Crystal record: Zn4OsN4 (P-43m)

Zn4OsN4 was built from Mg4ReN4 (P-43m; itself a randomly generated crystal) by replacing Re by Os, then replacing Mg by Zn.

We optimised the atoms and lattice with plane-wave PBEsol in Quantum ESPRESSO, keeping the symmetry. For comparison we relaxed it with the machine-learned potential PET-OMat-S.

Computing times, on virtual CPUs of a shared server
Method | k-points | One run
PBEsol (Quantum ESPRESSO) | 7×7×7 | 94 s on 2 CPUs
LAK (VASP) | 7×7×7 | not given
PET-OMat-S | n/a | under 1 s on 1 CPU
One run is the wall time to compute the 9-atom cell from scratch, at fixed geometry with those k-points, plus any analysis of its bands, orbitals and charges, which differs between methods.

A machine-learned potential finds that this structure, once disturbed, distorts and gains at least 221 meV per atom. The density of states is a broadened average over interpolated bands, and can be 20% or more from the value at the Fermi level itself.

The crystal is cubic (P-43m). Its primitive cell in POSCAR format:
Zn4OsN4
1.0
-4.8295 0 0
0 -4.8295 0
0 0 4.8295
N Zn Os
4 4 1
Direct
0.7236 0.7236 0.2764
0.2764 0.2764 0.2764
0.7236 0.2764 0.7236
0.2764 0.7236 0.7236
0.5 0 0
0 0.5 0
0 0 0
0 0 0.5
0.5 0.5 0.5

Method | Formation energy (eV/atom) | Volume per atom (Å³) | Density of states at E_F (states/eV per atom)
PBEsol | 0.458 | 12.52 | 0.31
PET-OMat-S | 0.493 | 13.60 | n/a

It has no band gap in PBEsol, and the states at the Fermi level are mainly Os d and N p.

At 0 K, PET-OMat-S finds it unstable, with imaginary vibration at the zone centre (down to 78i cm⁻¹). In PBEsol it is unstable against its elements.